Relaxed structures from a DFT study of NbCl5 adsorbed on hydroxylated monoclinic HfO2(-111), with 2.3 terminal OH and 2.3 bridging OH per nm²

They can include metastable forms and reference structures, such as a clean host or a free molecule. Learned potentials proposed many of the starting structures, and made any amorphous part.

A slab (Cl5H12Hf36NbO78), relaxed in r2SCAN+rVV10 with the first 45 atoms held:
132
Lattice="11.8704 0 0 -4.9449 11.0328 0 0 0 32" pbc="T T F"
H 5.751 0.775 5.004
H 0.148 4.439 5
H 6.411 8.122 5.001
O 6.536 0.742 5.556
O 0.933 4.409 5.553
O 7.196 8.091 5.554
H 7.313 2.317 5.789
H 1.708 5.995 5.787
H -3.897 9.674 5.787
O 7.827 3.063 6.194
O 2.221 6.74 6.193
O -3.384 10.418 6.194
O 10.59 0.437 6.717
O 4.985 4.115 6.717
O -0.62 7.793 6.717
O 4.18 0.523 6.891
O -1.425 4.201 6.891
O 4.84 7.878 6.891
O 1.743 1.992 7.309
Hf 9.5 2.307 7.263
O 8.008 5.67 7.308
Hf 3.895 5.984 7.263
O 2.403 9.348 7.307
Hf -1.71 9.662 7.263
Hf 6.26 0.164 7.485
O 8.253 0.694 7.528
Hf 3.756 2.563 7.468
Hf 0.655 3.841 7.484
O 2.648 4.372 7.528
Hf -1.849 6.241 7.467
Hf 6.92 7.519 7.484
O -2.957 8.05 7.527
Hf 4.416 9.918 7.467
Hf 0.508 0.409 7.787
Hf 6.774 4.087 7.787
Hf 1.168 7.764 7.787
O 5.817 2.115 8.188
O 0.213 5.793 8.187
O 6.478 9.47 8.187
O -0.555 2.245 8.378
O 5.71 5.923 8.378
O 0.104 9.6 8.378
O 8.502 3.201 8.729
O 2.897 6.879 8.728
O -2.708 10.556 8.728
O 3.699 2.778 9.431
O -1.909 6.445 9.437
O 4.365 10.11 9.437
O 6.611 0.143 9.783
O 1.006 3.83 9.788
O 7.283 7.519 9.812
O 0.208 0.285 9.946
O 6.468 3.986 9.941
O 0.861 7.655 9.938
Hf 5.49 1.984 10.293
Hf -0.121 5.661 10.314
Hf 6.151 9.33 10.298
Hf -0.265 2.279 10.543
Hf 0.387 9.632 10.54
O 4.216 0.417 10.591
O -1.379 4.082 10.619
Hf 5.996 5.967 10.58
O 4.883 7.771 10.618
O 9.629 1.668 10.662
Hf 8.512 3.48 10.742
O 4.028 5.366 10.695
O -1.599 9.04 10.682
Hf -2.694 10.864 10.743
Hf 2.906 7.172 10.752
Hf 8.358 0.12 10.979
Hf 2.753 3.8 10.983
Hf -2.82 7.452 11.01
O 1.766 1.804 11.336
O 8.044 5.461 11.347
O 2.42 9.149 11.348
O 7.232 1.95 11.48
O 1.639 5.635 11.502
O -3.975 9.3 11.579
O 4.54 3 11.843
O -1.064 6.663 11.866
O 5.225 10.345 11.864
O -0.29 2.505 12.578
O 6.023 6.263 12.62
O 0.362 9.919 12.563
O 8.804 3.489 12.895
O 3.214 7.217 12.939
O -2.421 10.914 12.889
O 8.02 0.01 13.051
O 2.402 3.647 13.073
O -3.181 7.315 13.129
Hf 1.469 1.694 13.508
Hf 7.748 5.313 13.456
Hf 2.103 9.053 13.484
O 5.593 1.389 13.732
O -0.011 5.058 13.749
Hf -3.618 9.294 13.717
Hf 7.582 1.914 13.81
Hf 4.488 3.216 13.808
Hf 1.98 5.601 13.802
Hf 5.155 10.59 13.822
Hf -1.125 6.87 13.906
O 0.898 7.46 13.942
O 6.286 8.735 13.904
O 0.27 0.073 14.044
Hf -1.26 3.456 14.042
O 6.511 3.758 13.972
Hf -0.621 10.85 14.029
Hf 4.947 7.175 14.109
O 4.074 5.218 14.313
O 9.664 1.559 14.418
O -1.628 8.99 14.375
O -2.362 5.268 14.534
O 3.893 9.097 14.484
O 3.257 1.665 14.57
O 0.421 2.711 15.097
O 1.03 10.051 15.102
O 6.742 6.234 15.167
H 0.944 3.451 15.508
H 1.552 10.79 15.515
O 7.287 1.309 15.723
O 1.758 4.989 15.712
O -0.764 6.963 16.133
H 8.039 1.298 16.32
H 2.534 4.99 16.281
H -0.541 7.859 16.413
Cl 8.033 8.529 16.414
H -1.472 6.632 16.713
Cl 4.555 7.336 16.679
Nb 6.829 6.33 17.018
Cl 5.765 4.311 17.404
Cl 8.869 5.329 17.575
Cl 6.587 7.324 19.115

A slab (Cl5H12Hf36NbO78), relaxed in r2SCAN+rVV10 with the first 45 atoms held:
132
Lattice="11.8704 0 0 -4.9449 11.0328 0 0 0 32" pbc="T T F"
H 5.751 0.775 5.004
H 0.148 4.439 5
H 6.411 8.122 5.001
O 6.536 0.742 5.556
O 0.933 4.409 5.553
O 7.196 8.091 5.554
H 7.313 2.317 5.789
H 1.708 5.995 5.787
H -3.897 9.674 5.787
O 7.827 3.063 6.194
O 2.221 6.74 6.193
O -3.384 10.418 6.194
O 10.59 0.437 6.717
O 4.985 4.115 6.717
O -0.62 7.793 6.717
O 4.18 0.523 6.891
O -1.425 4.201 6.891
O 4.84 7.878 6.891
O 1.743 1.992 7.309
Hf 9.5 2.307 7.263
O 8.008 5.67 7.308
Hf 3.895 5.984 7.263
O 2.403 9.348 7.307
Hf -1.71 9.662 7.263
Hf 6.26 0.164 7.485
O 8.253 0.694 7.528
Hf 3.756 2.563 7.468
Hf 0.655 3.841 7.484
O 2.648 4.372 7.528
Hf -1.849 6.241 7.467
Hf 6.92 7.519 7.484
O -2.957 8.05 7.527
Hf 4.416 9.918 7.467
Hf 0.508 0.409 7.787
Hf 6.774 4.087 7.787
Hf 1.168 7.764 7.787
O 5.817 2.115 8.188
O 0.213 5.793 8.187
O 6.478 9.47 8.187
O -0.555 2.245 8.378
O 5.71 5.923 8.378
O 0.104 9.6 8.378
O 8.502 3.201 8.729
O 2.897 6.879 8.728
O -2.708 10.556 8.728
O 3.708 2.777 9.427
O -1.906 6.458 9.434
O 4.369 10.146 9.432
O 6.615 0.143 9.799
O 1.014 3.826 9.771
O 7.283 7.524 9.799
O 6.481 3.991 9.94
O 0.859 7.662 9.942
O 0.204 0.289 9.955
Hf 5.501 1.979 10.289
Hf -0.106 5.648 10.274
Hf 6.139 9.34 10.306
Hf -0.259 2.275 10.546
Hf 5.994 5.972 10.539
O 4.87 7.764 10.544
O 4.226 0.417 10.587
O -1.385 4.088 10.565
Hf 0.38 9.644 10.591
O 9.645 1.668 10.731
Hf 8.519 3.499 10.75
O 4.031 5.37 10.704
Hf 2.898 7.184 10.749
O -1.594 9.032 10.688
Hf -2.687 10.86 10.759
Hf 8.362 0.107 10.997
Hf 2.756 3.805 10.969
Hf -2.848 7.475 10.996
O 1.795 1.8 11.342
O 8.04 5.489 11.366
O 2.4 9.159 11.363
O 7.243 1.957 11.497
O 1.625 5.635 11.489
O -3.978 9.304 11.563
O 4.559 3.011 11.823
O -1.058 6.646 11.837
O 5.116 10.201 11.88
O -0.217 2.665 12.539
O 6.042 6.371 12.567
O 0.331 9.903 12.643
O 8.824 3.547 12.901
O 3.21 7.203 12.899
O -2.288 10.874 12.902
O 8.029 0.005 13.1
O 2.441 3.694 13.052
O -3.111 7.412 13.133
O 0.138 0.152 13.455
Hf 1.493 1.683 13.494
Hf 7.752 5.384 13.497
Hf 2.109 9.05 13.501
Hf -3.646 9.396 13.743
O 5.62 1.435 13.755
Hf 7.617 1.955 13.792
Hf 4.512 3.279 13.772
O 0.015 5.068 13.757
Hf 2.017 5.61 13.798
Hf -1.064 6.804 13.782
O 6.528 3.808 13.915
Hf 5.129 10.602 13.857
Hf -1.246 3.461 14.016
O 0.911 7.438 14.008
O 6.338 8.816 14.043
Hf 5 7.18 14.052
Hf -0.57 10.973 14.185
O 9.688 1.597 14.35
O 4.08 5.292 14.383
O 3.308 1.788 14.516
O -1.459 8.883 14.537
O 3.911 8.989 14.54
O -2.333 5.327 14.558
O 0.424 2.676 15.057
O 6.618 6.269 15.095
O 1.174 10.101 15.074
O -3.263 10.845 15.308
H 0.949 3.403 15.49
H -1.522 8.84 15.508
H 1.682 10.8 15.549
O 7.363 1.434 15.728
O 1.731 4.964 15.703
H 7.113 6.819 15.727
H 8.126 1.418 16.314
H 2.481 4.927 16.301
Cl -3.526 8.293 16.472
Cl 5.972 10.788 16.741
Cl -1.01 10.79 17.006
Nb -3.508 10.84 17.109
Cl 1.488 1.96 17.855
Cl -3.467 9.864 19.222

A slab (Cl5H12Hf36NbO78), relaxed in r2SCAN+rVV10 with the first 45 atoms held:
132
Lattice="11.8704 0 0 -4.9449 11.0328 0 0 0 32" pbc="T T F"
H 5.751 0.775 5.004
H 0.148 4.439 5
H 6.411 8.122 5.001
O 6.536 0.742 5.556
O 0.933 4.409 5.553
O 7.196 8.091 5.554
H 7.313 2.317 5.789
H 1.708 5.995 5.787
H -3.897 9.674 5.787
O 7.827 3.063 6.194
O 2.221 6.74 6.193
O -3.384 10.418 6.194
O 10.59 0.437 6.717
O 4.985 4.115 6.717
O -0.62 7.793 6.717
O 4.18 0.523 6.891
O -1.425 4.201 6.891
O 4.84 7.878 6.891
O 1.743 1.992 7.309
Hf 9.5 2.307 7.263
O 8.008 5.67 7.308
Hf 3.895 5.984 7.263
O 2.403 9.348 7.307
Hf -1.71 9.662 7.263
Hf 6.26 0.164 7.485
O 8.253 0.694 7.528
Hf 3.756 2.563 7.468
Hf 0.655 3.841 7.484
O 2.648 4.372 7.528
Hf -1.849 6.241 7.467
Hf 6.92 7.519 7.484
O -2.957 8.05 7.527
Hf 4.416 9.918 7.467
Hf 0.508 0.409 7.787
Hf 6.774 4.087 7.787
Hf 1.168 7.764 7.787
O 5.817 2.115 8.188
O 0.213 5.793 8.187
O 6.478 9.47 8.187
O -0.555 2.245 8.378
O 5.71 5.923 8.378
O 0.104 9.6 8.378
O 8.502 3.201 8.729
O 2.897 6.879 8.728
O -2.708 10.556 8.728
O 3.697 2.752 9.434
O -1.901 6.445 9.43
O 4.347 10.114 9.435
O 6.607 0.139 9.795
O 1.016 3.812 9.781
O 7.267 7.516 9.801
O 0.209 0.295 9.94
O 6.473 3.985 9.946
O 0.864 7.654 9.935
Hf 5.498 1.979 10.295
Hf -0.101 5.642 10.28
Hf 6.127 9.343 10.314
Hf -0.267 2.268 10.542
O -1.374 4.087 10.594
Hf 5.992 5.97 10.587
O 4.875 7.768 10.624
O -1.593 9.03 10.649
Hf 0.39 9.626 10.55
O 4.231 0.411 10.655
O 9.629 1.682 10.666
Hf 8.517 3.499 10.736
O 4.021 5.361 10.679
Hf 2.908 7.169 10.761
Hf -2.693 10.84 10.75
Hf 8.374 0.117 10.996
Hf 2.761 3.797 10.976
Hf -2.846 7.473 10.972
O 8.054 5.493 11.332
O 1.789 1.771 11.366
O 2.4 9.142 11.377
O 7.246 1.955 11.49
O 1.635 5.627 11.492
O -3.985 9.309 11.52
O 4.556 3.025 11.831
O -1.04 6.665 11.824
O 5.186 10.358 11.862
O -0.261 2.551 12.558
O 6.005 6.228 12.623
O 0.283 9.793 12.609
O 8.815 3.532 12.881
O 3.196 7.177 12.957
O -2.381 10.801 12.958
O 2.426 3.658 13.067
O -3.089 7.39 13.094
O 3.046 11.019 13.08
Hf 1.471 1.677 13.496
Hf 7.747 5.336 13.459
Hf 2.1 9.013 13.508
O 5.595 1.395 13.661
O 0.008 5.041 13.684
O 6.209 8.745 13.725
Hf -3.736 9.296 13.748
Hf 7.602 1.938 13.775
Hf 4.494 3.243 13.791
Hf 2.014 5.588 13.811
Hf -1.066 6.778 13.776
O 0.219 0.108 13.864
Hf 5.09 10.588 13.889
Hf -1.259 3.444 14.026
O 6.52 3.749 13.965
O 0.879 7.423 14.042
Hf -0.556 10.919 14.025
Hf 4.989 7.164 14.201
O 9.64 1.608 14.338
O 4.064 5.212 14.393
O 3.276 1.682 14.548
O -2.312 5.297 14.548
O 3.86 9.033 14.502
O -1.611 8.924 14.696
O 6.822 6.316 14.997
O 0.427 2.695 15.074
O 1.041 10.09 15.095
H 0.936 3.431 15.507
H 1.581 10.822 15.507
O 7.286 1.319 15.683
O 1.68 5.005 15.718
H -1.704 8.852 15.657
O 7.814 9.028 15.783
H 7.035 6.301 15.938
H 8.022 1.253 16.299
H 2.394 5.041 16.36
Cl 5.557 10.776 16.56
Cl 4.979 7.521 16.78
Nb 7.112 9.065 17.465
Cl 8.054 7.006 18.044
Cl -3.076 10.462 18.201
Cl 5.902 9.32 19.465

A slab (H12Hf36O78), relaxed in r2SCAN+rVV10 with the first 45 atoms held:
126
Lattice="11.8704 0 0 -4.9449 11.0328 0 0 0 28" pbc="T T F"
H 5.751 0.775 5.004
H 0.148 4.439 5
H 6.411 8.122 5.001
O 6.536 0.742 5.556
O 0.933 4.409 5.553
O 7.196 8.091 5.554
H 7.313 2.317 5.789
H 1.708 5.995 5.787
H -3.897 9.674 5.787
O 7.827 3.063 6.194
O 2.221 6.74 6.193
O -3.384 10.418 6.194
O 10.59 0.437 6.717
O 4.985 4.115 6.717
O -0.62 7.793 6.717
O 4.18 0.523 6.891
O -1.425 4.201 6.891
O 4.84 7.878 6.891
O 1.743 1.992 7.309
Hf 9.5 2.307 7.263
O 8.008 5.67 7.308
Hf 3.895 5.984 7.263
O 2.403 9.348 7.307
Hf -1.71 9.662 7.263
Hf 6.26 0.164 7.485
O 8.253 0.694 7.528
Hf 3.756 2.563 7.468
Hf 0.655 3.841 7.484
O 2.648 4.372 7.528
Hf -1.849 6.241 7.467
Hf 6.92 7.519 7.484
O -2.957 8.05 7.527
Hf 4.416 9.918 7.467
Hf 0.508 0.409 7.787
Hf 6.774 4.087 7.787
Hf 1.168 7.764 7.787
O 5.817 2.115 8.188
O 0.213 5.793 8.187
O 6.478 9.47 8.187
O -0.555 2.245 8.378
O 5.71 5.923 8.378
O 0.104 9.6 8.378
O 8.502 3.201 8.729
O 2.897 6.879 8.728
O -2.708 10.556 8.728
O 3.701 2.778 9.43
O -1.903 6.445 9.435
O 4.373 10.139 9.44
O 6.618 0.143 9.79
O 1.005 3.836 9.787
O 7.288 7.529 9.798
O 0.208 0.291 9.946
O 6.462 3.976 9.942
O 0.863 7.657 9.944
Hf 5.499 1.983 10.292
Hf -0.12 5.661 10.315
Hf 6.142 9.333 10.288
Hf -0.274 2.284 10.544
Hf 6.009 5.966 10.545
O 4.223 0.415 10.571
O -1.388 4.086 10.608
O 4.876 7.775 10.55
Hf 0.385 9.629 10.555
O 9.631 1.668 10.697
O 4.033 5.364 10.705
O -1.601 9.038 10.7
Hf -2.68 10.877 10.725
Hf 8.502 3.505 10.778
Hf 2.916 7.182 10.759
Hf 8.362 0.118 10.994
Hf 2.756 3.802 10.975
Hf -2.822 7.42 11.006
O 1.767 1.814 11.333
O 8.019 5.476 11.353
O 2.423 9.161 11.352
O 7.225 1.939 11.502
O 1.636 5.632 11.505
O -3.977 9.312 11.555
O 4.526 2.979 11.847
O -1.069 6.641 11.876
O 5.221 10.294 11.899
O -0.275 2.551 12.574
O 6.006 6.362 12.551
O 0.351 9.909 12.586
O 8.802 3.474 12.915
O 3.222 7.223 12.917
O -2.376 10.937 12.863
O 2.406 3.676 13.082
O -3.161 7.351 13.119
O 3.089 11.021 13.086
Hf 1.478 1.722 13.492
Hf 2.15 9.039 13.491
Hf 7.654 5.409 13.615
Hf -3.604 9.344 13.606
Hf 1.994 5.655 13.745
O 5.581 1.38 13.765
Hf 7.582 1.92 13.804
Hf 4.48 3.214 13.809
O -0.012 5.08 13.784
O 6.478 3.739 13.943
Hf -1.149 6.863 13.925
O 0.882 7.491 13.857
Hf 5.16 10.584 13.861
O 0.284 0.128 13.995
Hf -1.287 3.477 14.027
Hf 5.092 7.122 14.135
O 6.369 8.826 14.085
Hf -0.613 10.841 14.053
O 9.675 1.557 14.44
O 4.011 5.236 14.395
O -1.748 9.025 14.518
O 3.248 1.675 14.585
O 9.501 5.28 14.562
O 3.93 9.036 14.578
O 6.62 6.283 15.041
O 0.419 2.724 15.107
O 1.041 10.025 15.121
H 0.909 3.45 15.535
H 1.56 10.768 15.528
O 7.297 1.323 15.732
O 1.639 5.375 15.78
H 0.331 6.307 16.146
O -0.5 6.876 16.104
H 8.082 1.302 16.284
H 2.418 5.357 16.342
H -0.204 7.777 16.289
